Relaxed structures: Pm-3m KMgF3(100) on I4/mcm SrS2(112)

6 cells of KMgF3(100) on 2 of SrS2(112), with [011] along [11-1]; the film is strained by +3.1% and +3.0% in the plane and −1.4% along its normal. The learned potential PET-MAD placed the film on the substrate, for up to three pairs of terminations. DFT then relaxed up to 6 Å on each side of the interface, with the rest of the substrate held and the rest of the film rigid, and the same atoms of each slab alone.

The interface (90 F, 30 K, 30 Mg, 56 S and 28 Sr atoms), relaxed in r2SCAN+rVV10:
234
Lattice="5.7617 0 0 0 17.2615 0 0 0 51.2" pbc="T T F"
S 4.644 6.473 6.556
S 4.644 15.104 6.556
S 3.701 1.102 7.279
S 3.706 3.219 7.279
S 3.701 9.733 7.279
S 3.706 11.85 7.279
Sr 0.785 4.351 7.373
Sr 0.781 8.599 7.374
Sr 0.785 12.982 7.373
Sr 0.781 17.229 7.374
S 3.04 6.478 7.921
S 3.04 15.109 7.921
S 1.259 2.158 9.452
S 1.259 10.789 9.452
Sr 3.385 0.006 10.136
Sr 3.382 4.313 10.135
Sr 3.385 8.637 10.136
Sr 3.382 12.944 10.135
S 0.512 5.419 10.159
S 0.517 7.526 10.159
S 0.512 14.05 10.159
S 0.517 16.156 10.159
S 5.45 2.159 10.865
S 5.45 10.79 10.865
S 3.808 6.473 12.313
S 3.808 15.104 12.313
Sr 0.14 0 13.01
S 3.021 1.106 13.01
S 3.021 3.209 13.01
Sr 0.14 4.315 13.01
Sr 0.14 8.631 13.01
S 3.021 9.737 13.01
S 3.021 11.84 13.01
Sr 0.14 12.946 13.01
S 2.234 6.473 13.706
S 2.234 15.104 13.706
S 0.576 2.158 15.172
S 0.576 10.788 15.172
Sr 2.67 0 15.869
Sr 2.67 4.315 15.869
S 5.551 5.422 15.869
S 5.551 7.524 15.869
Sr 2.67 8.631 15.869
Sr 2.67 12.946 15.869
S 5.551 14.053 15.869
S 5.551 16.155 15.869
S 4.763 2.158 16.566
S 4.763 10.788 16.566
S 3.106 6.473 18.032
S 3.106 15.104 18.032
Sr 5.199 0 18.728
S 2.319 1.106 18.728
S 2.319 3.209 18.728
Sr 5.199 4.315 18.728
Sr 5.199 8.631 18.728
S 2.319 9.737 18.728
S 2.319 11.84 18.728
Sr 5.199 12.946 18.728
S 1.531 6.473 19.425
S 1.531 15.104 19.425
S 5.636 2.146 20.904
S 5.636 10.793 20.904
S 4.829 5.413 21.548
S 4.828 7.524 21.548
Sr 1.923 4.303 21.562
Sr 1.921 8.634 21.562
Sr 1.996 13.01 21.635
S 4.845 14.043 21.568
S 4.846 16.156 21.57
Sr 1.998 17.189 21.636
S 4.016 2.153 22.257
S 4.014 10.784 22.255
S 2.417 6.465 23.564
S 2.432 15.095 23.914
Sr 4.351 4.31 24.408
Sr 4.345 8.623 24.406
Sr 4.726 0.306 24.508
Sr 4.723 12.622 24.508
S 1.809 1.147 24.566
S 1.461 3.248 24.581
S 1.454 9.676 24.575
S 1.805 11.775 24.564
S 0.454 15.094 24.638
S 0.816 6.463 24.92
F 4.597 2.35 26.212
F 4.584 10.583 26.221
F 4.202 5.065 26.742
F 4.222 7.881 26.75
F 4.124 13.516 26.787
F 4.126 16.664 26.784
Mg 2.501 0.581 27.064
Mg 0.192 3.539 27.064
Mg 2.667 6.459 27.07
Mg 0.172 9.366 27.068
Mg 2.503 12.318 27.061
Mg 5.638 15.082 27.075
F 1.195 13.661 27.401
F 1.193 16.503 27.405
F 1.417 2.107 27.491
F 1.408 4.98 27.475
F 1.411 7.937 27.474
F 1.409 10.797 27.486
F 2.967 0.659 28.983
F 5.444 3.52 28.97
F 2.997 6.458 29.013
K 5.608 6.456 28.973
F 5.442 9.388 28.976
F 2.966 12.241 28.981
K 2.723 15.08 29.047
F 5.341 15.083 29.004
K 5.578 0.701 29.074
K 2.851 3.598 29.07
K 2.846 9.314 29.073
K 5.578 12.204 29.072
Mg 2.76 0.697 30.949
F 1.317 2.131 30.912
Mg 5.634 3.576 30.943
F 1.322 5.009 30.905
F 1.321 7.896 30.907
Mg 5.632 9.329 30.946
F 1.317 10.774 30.914
Mg 2.76 12.207 30.949
F 1.292 13.645 30.899
F 1.292 16.52 30.899
F 4.197 2.131 31.005
F 4.209 5.008 31.009
Mg 2.776 6.454 30.95
F 4.208 7.897 31.012
F 4.196 10.775 31.008
F 4.173 13.646 31.026
Mg 5.592 15.082 30.956
F 4.174 16.519 31.027
F 2.75 0.698 32.908
K 5.631 0.698 32.908
K 2.75 3.575 32.908
F 5.631 3.575 32.908
F 2.75 6.452 32.908
K 5.631 6.452 32.908
K 2.75 9.329 32.908
F 5.631 9.329 32.908
F 2.75 12.206 32.908
K 5.631 12.206 32.908
K 2.75 15.083 32.908
F 5.631 15.083 32.908
Mg 2.75 0.698 34.856
F 1.31 2.137 34.856
F 4.191 2.137 34.856
Mg 5.631 3.575 34.856
F 1.31 5.014 34.856
F 4.191 5.014 34.856
Mg 2.75 6.452 34.856
F 1.31 7.891 34.856
F 4.191 7.891 34.856
Mg 5.631 9.329 34.856
F 1.31 10.767 34.856
F 4.191 10.767 34.856
Mg 2.75 12.206 34.856
F 1.31 13.644 34.856
F 4.191 13.644 34.856
Mg 5.631 15.083 34.856
F 1.31 16.521 34.856
F 4.191 16.521 34.856
F 2.75 0.698 36.803
K 5.631 0.698 36.803
K 2.75 3.575 36.803
F 5.631 3.575 36.803
F 2.75 6.452 36.803
K 5.631 6.452 36.803
K 2.75 9.329 36.803
F 5.631 9.329 36.803
F 2.75 12.206 36.803
K 5.631 12.206 36.803
K 2.75 15.083 36.803
F 5.631 15.083 36.803
Mg 2.75 0.698 38.751
F 1.31 2.137 38.751
F 4.191 2.137 38.751
Mg 5.631 3.575 38.751
F 1.31 5.014 38.751
F 4.191 5.014 38.751
Mg 2.75 6.452 38.751
F 1.31 7.891 38.751
F 4.191 7.891 38.751
Mg 5.631 9.329 38.751
F 1.31 10.767 38.751
F 4.191 10.767 38.751
Mg 2.75 12.206 38.751
F 1.31 13.644 38.751
F 4.191 13.644 38.751
Mg 5.631 15.083 38.751
F 1.31 16.521 38.751
F 4.191 16.521 38.751
F 2.75 0.7 40.707
K 5.629 0.697 40.687
K 2.748 3.574 40.687
F 5.631 3.576 40.707
F 2.75 6.454 40.707
K 5.629 6.451 40.687
K 2.748 9.328 40.687
F 5.631 9.33 40.707
F 2.75 12.207 40.707
K 5.629 12.204 40.687
K 2.748 15.081 40.687
F 5.631 15.084 40.707
F 4.192 2.138 42.65
F 1.312 5.014 42.65
F 4.192 7.891 42.65
F 1.312 10.768 42.65
F 4.192 13.645 42.65
F 1.312 16.522 42.65
Mg 2.75 0.699 42.672
F 1.312 2.138 42.65
Mg 5.63 3.576 42.672
F 4.192 5.015 42.65
Mg 2.75 6.453 42.672
F 1.312 7.892 42.65
Mg 5.63 9.33 42.672
F 4.192 10.769 42.65
Mg 2.75 12.207 42.672
F 1.312 13.646 42.65
Mg 5.63 15.084 42.672
F 4.192 16.523 42.65
K 5.634 0.701 44.504
K 2.753 3.578 44.504
K 5.634 6.455 44.504
K 2.753 9.332 44.504
K 5.634 12.209 44.504
K 2.753 15.086 44.504
F 2.749 0.701 44.618
F 5.629 3.578 44.618
F 2.749 6.455 44.618
F 5.629 9.332 44.618
F 2.749 12.209 44.618
F 5.629 15.086 44.618

The strained slab of Pm-3m KMgF3(100) alone (90 F, 30 K and 30 Mg atoms), relaxed in r2SCAN+rVV10:
150
Lattice="5.7617 0 0 0 17.2615 0 0 0 30.72" pbc="T T F"
F 1.287 2.131 6.542
F 4.168 2.132 6.546
F 1.286 5.01 6.545
F 4.166 5.007 6.542
F 1.286 7.885 6.543
F 4.167 7.886 6.544
F 1.287 10.763 6.545
F 4.167 10.761 6.543
F 1.286 13.638 6.543
F 4.167 13.64 6.547
F 1.285 16.517 6.546
F 4.167 16.515 6.545
Mg 2.728 0.692 6.649
Mg 5.61 3.569 6.648
Mg 2.727 6.447 6.648
Mg 5.609 9.325 6.648
Mg 2.728 12.201 6.649
Mg 5.609 15.077 6.649
K 5.605 0.696 8.498
K 2.735 3.572 8.499
K 5.605 6.448 8.494
K 2.734 9.323 8.497
K 5.605 12.2 8.5
K 2.729 15.078 8.502
F 2.728 0.693 8.565
F 5.606 3.569 8.564
F 2.73 6.446 8.563
F 5.606 9.323 8.564
F 2.728 12.2 8.565
F 5.607 15.077 8.565
Mg 2.728 0.692 10.519
F 1.287 2.129 10.509
F 4.169 2.129 10.509
Mg 5.61 3.569 10.518
F 1.288 5.007 10.509
F 4.168 5.005 10.509
Mg 2.728 6.445 10.518
F 1.287 7.883 10.508
F 4.169 7.883 10.51
Mg 5.61 9.322 10.519
F 1.287 10.761 10.51
F 4.168 10.759 10.508
Mg 2.728 12.199 10.519
F 1.288 13.637 10.509
F 4.168 13.637 10.51
Mg 5.609 15.076 10.519
F 1.287 16.514 10.51
F 4.167 16.513 10.509
F 2.728 0.692 12.468
K 5.609 0.692 12.468
K 2.728 3.569 12.468
F 5.609 3.569 12.468
F 2.728 6.446 12.468
K 5.609 6.446 12.468
K 2.728 9.322 12.468
F 5.609 9.322 12.468
F 2.728 12.199 12.468
K 5.609 12.199 12.468
K 2.728 15.076 12.468
F 5.609 15.076 12.468
Mg 2.728 0.692 14.416
F 1.288 2.13 14.416
F 4.168 2.13 14.416
Mg 5.609 3.569 14.416
F 1.288 5.007 14.416
F 4.168 5.007 14.416
Mg 2.728 6.446 14.416
F 1.288 7.884 14.416
F 4.168 7.884 14.416
Mg 5.609 9.322 14.416
F 1.288 10.761 14.416
F 4.168 10.761 14.416
Mg 2.728 12.199 14.416
F 1.288 13.638 14.416
F 4.168 13.638 14.416
Mg 5.609 15.076 14.416
F 1.288 16.515 14.416
F 4.168 16.515 14.416
F 2.728 0.692 16.363
K 5.609 0.692 16.363
K 2.728 3.569 16.363
F 5.609 3.569 16.363
F 2.728 6.446 16.363
K 5.609 6.446 16.363
K 2.728 9.322 16.363
F 5.609 9.322 16.363
F 2.728 12.199 16.363
K 5.609 12.199 16.363
K 2.728 15.076 16.363
F 5.609 15.076 16.363
Mg 2.728 0.692 18.311
F 1.288 2.13 18.311
F 4.168 2.13 18.311
Mg 5.609 3.569 18.311
F 1.288 5.007 18.311
F 4.168 5.007 18.311
Mg 2.728 6.446 18.311
F 1.288 7.884 18.311
F 4.168 7.884 18.311
Mg 5.609 9.322 18.311
F 1.288 10.761 18.311
F 4.168 10.761 18.311
Mg 2.728 12.199 18.311
F 1.288 13.638 18.311
F 4.168 13.638 18.311
Mg 5.609 15.076 18.311
F 1.288 16.515 18.311
F 4.168 16.515 18.311
K 5.607 0.69 20.247
K 2.726 3.567 20.247
K 5.607 6.444 20.247
K 2.726 9.321 20.247
K 5.607 12.198 20.247
K 2.726 15.075 20.247
F 2.728 0.693 20.267
F 5.608 3.57 20.267
F 2.728 6.447 20.267
F 5.608 9.324 20.267
F 2.728 12.201 20.267
F 5.608 15.078 20.267
Mg 2.727 0.693 22.232
F 1.289 2.132 22.21
F 4.17 2.131 22.209
Mg 5.608 3.569 22.232
F 1.289 5.008 22.209
F 4.17 5.009 22.21
Mg 2.727 6.446 22.232
F 1.289 7.886 22.21
F 4.17 7.885 22.209
Mg 5.608 9.323 22.232
F 1.289 10.762 22.209
F 4.17 10.762 22.21
Mg 2.727 12.2 22.232
F 1.289 13.639 22.21
F 4.17 13.639 22.209
Mg 5.608 15.077 22.232
F 1.289 16.515 22.209
F 4.17 16.516 22.21
K 5.611 0.695 24.064
K 2.731 3.572 24.064
K 5.611 6.449 24.064
K 2.731 9.326 24.064
K 5.611 12.203 24.064
K 2.731 15.079 24.064
F 2.726 0.695 24.178
F 5.607 3.571 24.178
F 2.726 6.448 24.178
F 5.607 9.325 24.178
F 2.726 12.202 24.178
F 5.607 15.079 24.178

The interface (90 F, 30 K, 30 Mg, 56 S and 28 Sr atoms), relaxed in r2SCAN+rVV10:
234
Lattice="5.7617 0 0 0 17.2615 0 0 0 51.2" pbc="T T F"
S 4.644 6.473 6.534
S 4.644 15.104 6.534
S 3.701 1.102 7.258
S 3.706 3.219 7.258
S 3.701 9.733 7.258
S 3.706 11.85 7.258
Sr 0.785 4.351 7.352
Sr 0.781 8.599 7.353
Sr 0.785 12.982 7.352
Sr 0.781 17.229 7.353
S 3.04 6.478 7.899
S 3.04 15.109 7.899
S 1.259 2.158 9.43
S 1.259 10.789 9.43
Sr 3.385 0.006 10.114
Sr 3.382 4.313 10.113
S 0.512 5.419 10.137
S 0.517 7.526 10.137
Sr 3.385 8.637 10.114
Sr 3.382 12.944 10.113
S 0.512 14.05 10.137
S 0.517 16.156 10.137
S 5.45 2.159 10.844
S 5.45 10.79 10.844
S 3.808 6.473 12.291
S 3.808 15.104 12.291
Sr 0.14 0 12.988
S 3.021 1.106 12.988
S 3.021 3.209 12.988
Sr 0.14 4.315 12.988
Sr 0.14 8.631 12.988
S 3.021 9.737 12.988
S 3.021 11.84 12.988
Sr 0.14 12.946 12.988
S 2.234 6.473 13.684
S 2.234 15.104 13.684
S 0.576 2.158 15.151
S 0.576 10.788 15.151
Sr 2.67 0 15.847
Sr 2.67 4.315 15.847
S 5.551 5.422 15.847
S 5.551 7.524 15.847
Sr 2.67 8.631 15.847
Sr 2.67 12.946 15.847
S 5.551 14.053 15.847
S 5.551 16.155 15.847
S 4.763 2.158 16.544
S 4.763 10.788 16.544
S 3.106 6.473 18.01
S 3.106 15.104 18.01
Sr 5.199 0 18.707
S 2.319 1.106 18.707
S 2.319 3.209 18.707
Sr 5.199 4.315 18.707
Sr 5.199 8.631 18.707
S 2.319 9.737 18.707
S 2.319 11.84 18.707
Sr 5.199 12.946 18.707
S 1.531 6.473 19.403
S 1.531 15.104 19.403
S 5.674 2.157 20.879
S 5.58 10.788 20.897
S 4.836 7.533 21.549
S 4.836 14.043 21.55
Sr 2.015 0.015 21.559
Sr 2.015 4.3 21.558
S 4.878 5.423 21.555
Sr 1.923 8.633 21.558
Sr 1.924 12.943 21.558
S 4.878 16.153 21.555
S 4.133 2.157 22.322
S 4.002 10.788 22.302
S 2.455 6.463 23.641
S 2.455 15.111 23.641
S 1.676 1.1 24.412
S 1.678 3.215 24.411
Sr 4.682 4.339 24.406
Sr 4.355 8.612 24.402
S 1.446 9.728 24.394
S 1.447 11.848 24.394
Sr 4.357 12.964 24.402
Sr 4.681 17.236 24.406
S 0.776 6.494 24.884
S 0.777 15.083 24.885
F 5.235 4.751 26.984
F 3.239 8.091 26.984
F 3.238 13.486 26.985
F 5.235 16.825 26.985
F 3.088 2.157 27.138
K 2.596 4.978 27.089
F 5.445 10.789 27.124
K 2.596 16.6 27.089
K 0.021 2.157 27.198
K 2.736 10.789 27.158
K 0.074 8.071 27.324
K 0.073 13.507 27.324
F 1.38 6.471 28.866
F 1.38 15.106 28.866
F 1.334 0.711 28.963
Mg 2.842 2.158 29.032
F 1.334 3.604 28.962
Mg 5.604 4.997 28.958
F 4.271 6.473 29.018
Mg 2.906 7.92 28.959
F 1.446 9.37 29.005
F 1.446 12.207 29.005
Mg 2.906 13.657 28.959
F 4.271 15.104 29.019
Mg 5.604 16.579 28.959
Mg 5.687 10.789 29.051
F 4.222 0.719 29.211
F 4.222 3.596 29.211
F 4.308 9.34 29.184
F 4.308 12.236 29.185
F 5.743 5.08 30.945
F 2.784 7.866 30.944
F 2.784 13.711 30.944
F 5.743 16.497 30.945
F 2.715 2.158 30.981
K 5.702 2.158 30.992
K 2.783 5.043 30.966
K 5.729 7.883 30.993
F 0.017 10.788 30.986
K 2.822 10.789 30.992
K 5.729 13.694 30.993
K 2.783 16.534 30.966
F 1.378 0.719 32.915
F 4.258 0.719 32.915
Mg 2.818 2.158 32.915
F 1.378 3.596 32.915
F 4.258 3.596 32.915
Mg 5.699 5.035 32.915
F 1.378 6.473 32.915
F 4.258 6.473 32.915
Mg 2.818 7.912 32.915
F 1.378 9.35 32.915
F 4.258 9.35 32.915
Mg 5.699 10.789 32.915
F 1.378 12.227 32.915
F 4.258 12.227 32.915
Mg 2.818 13.665 32.915
F 1.378 15.104 32.915
F 4.258 15.104 32.915
Mg 5.699 16.542 32.915
F 2.818 2.158 34.862
K 5.699 2.158 34.862
K 2.818 5.035 34.862
F 5.699 5.035 34.862
F 2.818 7.912 34.862
K 5.699 7.912 34.862
K 2.818 10.789 34.862
F 5.699 10.789 34.862
F 2.818 13.665 34.862
K 5.699 13.665 34.862
K 2.818 16.542 34.862
F 5.699 16.542 34.862
F 1.378 0.719 36.81
F 4.258 0.719 36.81
Mg 2.818 2.158 36.81
F 1.378 3.596 36.81
F 4.258 3.596 36.81
Mg 5.699 5.035 36.81
F 1.378 6.473 36.81
F 4.258 6.473 36.81
Mg 2.818 7.912 36.81
F 1.378 9.35 36.81
F 4.258 9.35 36.81
Mg 5.699 10.789 36.81
F 1.378 12.227 36.81
F 4.258 12.227 36.81
Mg 2.818 13.665 36.81
F 1.378 15.104 36.81
F 4.258 15.104 36.81
Mg 5.699 16.542 36.81
F 2.818 2.158 38.757
K 5.699 2.158 38.757
K 2.818 5.035 38.757
F 5.699 5.035 38.757
F 2.818 7.912 38.757
K 5.699 7.912 38.757
K 2.818 10.789 38.757
F 5.699 10.789 38.757
F 2.818 13.665 38.757
K 5.699 13.665 38.757
K 2.818 16.542 38.757
F 5.699 16.542 38.757
F 1.377 0.72 40.715
F 4.257 0.716 40.717
Mg 2.821 2.158 40.707
F 1.376 3.592 40.717
F 4.257 3.597 40.715
Mg 5.702 5.035 40.707
F 1.377 6.474 40.715
F 4.257 6.469 40.717
Mg 2.821 7.912 40.707
F 1.376 9.346 40.717
F 4.257 9.351 40.715
Mg 5.702 10.789 40.707
F 1.377 12.228 40.715
F 4.257 12.223 40.717
Mg 2.821 13.666 40.707
F 1.376 15.1 40.717
F 4.257 15.105 40.715
Mg 5.702 16.543 40.707
F 2.818 2.159 42.66
K 5.697 2.158 42.721
K 2.816 5.035 42.721
F 5.699 5.036 42.66
F 2.818 7.913 42.66
K 5.697 7.912 42.721
K 2.816 10.789 42.721
F 5.699 10.79 42.66
F 2.818 13.667 42.66
K 5.697 13.665 42.721
K 2.816 16.542 42.721
F 5.699 16.544 42.66
Mg 2.817 2.159 44.577
Mg 5.698 5.035 44.577
Mg 2.817 7.912 44.577
Mg 5.698 10.789 44.577
Mg 2.817 13.666 44.577
Mg 5.698 16.543 44.577
F 1.375 0.722 44.677
F 4.254 0.718 44.678
F 1.374 3.595 44.678
F 4.256 3.599 44.677
F 1.375 6.475 44.677
F 4.254 6.472 44.678
F 1.374 9.349 44.678
F 4.256 9.352 44.677
F 1.375 12.229 44.677
F 4.254 12.226 44.678
F 1.374 15.102 44.678
F 4.256 15.106 44.677

The strained slab of Pm-3m KMgF3(100) alone (90 F, 30 K and 30 Mg atoms), relaxed in r2SCAN+rVV10:
150
Lattice="5.7617 0 0 0 17.2615 0 0 0 30.72" pbc="T T F"
F 2.812 2.159 6.548
F 5.692 5.035 6.548
F 2.812 7.912 6.548
F 5.692 10.789 6.548
F 2.812 13.666 6.548
F 5.692 16.543 6.548
K 5.694 2.159 6.66
K 2.813 5.036 6.66
K 5.694 7.913 6.66
K 2.813 10.79 6.66
K 5.694 13.667 6.66
K 2.813 16.544 6.66
F 1.372 0.72 8.518
F 4.252 0.72 8.518
Mg 2.812 2.158 8.488
F 1.372 3.596 8.518
F 4.253 3.596 8.518
Mg 5.693 5.035 8.488
F 1.372 6.473 8.518
F 4.252 6.473 8.518
Mg 2.812 7.912 8.488
F 1.372 9.35 8.518
F 4.253 9.35 8.518
Mg 5.693 10.789 8.488
F 1.372 12.227 8.518
F 4.252 12.227 8.518
Mg 2.812 13.666 8.488
F 1.372 15.104 8.518
F 4.253 15.104 8.518
Mg 5.693 16.543 8.488
F 2.812 2.158 10.457
K 5.694 2.159 10.475
K 2.813 5.035 10.475
F 5.693 5.035 10.457
F 2.812 7.912 10.457
K 5.694 7.912 10.475
K 2.813 10.789 10.475
F 5.693 10.789 10.457
F 2.812 13.666 10.457
K 5.694 13.666 10.475
K 2.813 16.543 10.475
F 5.693 16.543 10.457
F 1.372 0.719 12.413
F 4.253 0.719 12.413
Mg 2.813 2.158 12.413
F 1.372 3.596 12.413
F 4.253 3.596 12.413
Mg 5.694 5.035 12.413
F 1.372 6.473 12.413
F 4.253 6.473 12.413
Mg 2.813 7.912 12.413
F 1.372 9.35 12.413
F 4.253 9.35 12.413
Mg 5.694 10.789 12.413
F 1.372 12.227 12.413
F 4.253 12.227 12.413
Mg 2.813 13.665 12.413
F 1.372 15.104 12.413
F 4.253 15.104 12.413
Mg 5.694 16.542 12.413
F 2.813 2.158 14.36
K 5.694 2.158 14.36
K 2.813 5.035 14.36
F 5.694 5.035 14.36
F 2.813 7.912 14.36
K 5.694 7.912 14.36
K 2.813 10.789 14.36
F 5.694 10.789 14.36
F 2.813 13.665 14.36
K 5.694 13.665 14.36
K 2.813 16.542 14.36
F 5.694 16.542 14.36
F 1.372 0.719 16.308
F 4.253 0.719 16.308
Mg 2.813 2.158 16.308
F 1.372 3.596 16.308
F 4.253 3.596 16.308
Mg 5.694 5.035 16.308
F 1.372 6.473 16.308
F 4.253 6.473 16.308
Mg 2.813 7.912 16.308
F 1.372 9.35 16.308
F 4.253 9.35 16.308
Mg 5.694 10.789 16.308
F 1.372 12.227 16.308
F 4.253 12.227 16.308
Mg 2.813 13.665 16.308
F 1.372 15.104 16.308
F 4.253 15.104 16.308
Mg 5.694 16.542 16.308
F 2.813 2.158 18.255
K 5.694 2.158 18.255
K 2.813 5.035 18.255
F 5.694 5.035 18.255
F 2.813 7.912 18.255
K 5.694 7.912 18.255
K 2.813 10.789 18.255
F 5.694 10.789 18.255
F 2.813 13.665 18.255
K 5.694 13.665 18.255
K 2.813 16.542 18.255
F 5.694 16.542 18.255
F 1.371 0.72 20.214
F 4.252 0.716 20.215
Mg 2.816 2.158 20.205
F 1.371 3.592 20.215
F 4.252 3.597 20.214
Mg 5.697 5.035 20.205
F 1.371 6.474 20.214
F 4.252 6.469 20.215
Mg 2.816 7.912 20.205
F 1.371 9.346 20.215
F 4.252 9.351 20.214
Mg 5.697 10.789 20.205
F 1.371 12.228 20.214
F 4.252 12.223 20.215
Mg 2.816 13.666 20.205
F 1.371 15.1 20.215
F 4.252 15.105 20.214
Mg 5.697 16.543 20.205
F 2.813 2.159 22.158
K 5.691 2.158 22.219
K 2.811 5.035 22.219
F 5.694 5.036 22.158
F 2.813 7.913 22.158
K 5.691 7.912 22.219
K 2.811 10.789 22.219
F 5.694 10.79 22.158
F 2.813 13.667 22.158
K 5.691 13.665 22.219
K 2.811 16.542 22.219
F 5.694 16.544 22.158
Mg 2.812 2.159 24.075
Mg 5.693 5.035 24.075
Mg 2.812 7.912 24.075
Mg 5.693 10.789 24.075
Mg 2.812 13.666 24.075
Mg 5.693 16.543 24.075
F 1.37 0.722 24.175
F 4.249 0.718 24.176
F 1.368 3.595 24.176
F 4.251 3.599 24.175
F 1.37 6.475 24.175
F 4.249 6.472 24.176
F 1.368 9.349 24.176
F 4.251 9.352 24.175
F 1.37 12.229 24.175
F 4.249 12.226 24.176
F 1.368 15.102 24.176
F 4.251 15.106 24.175
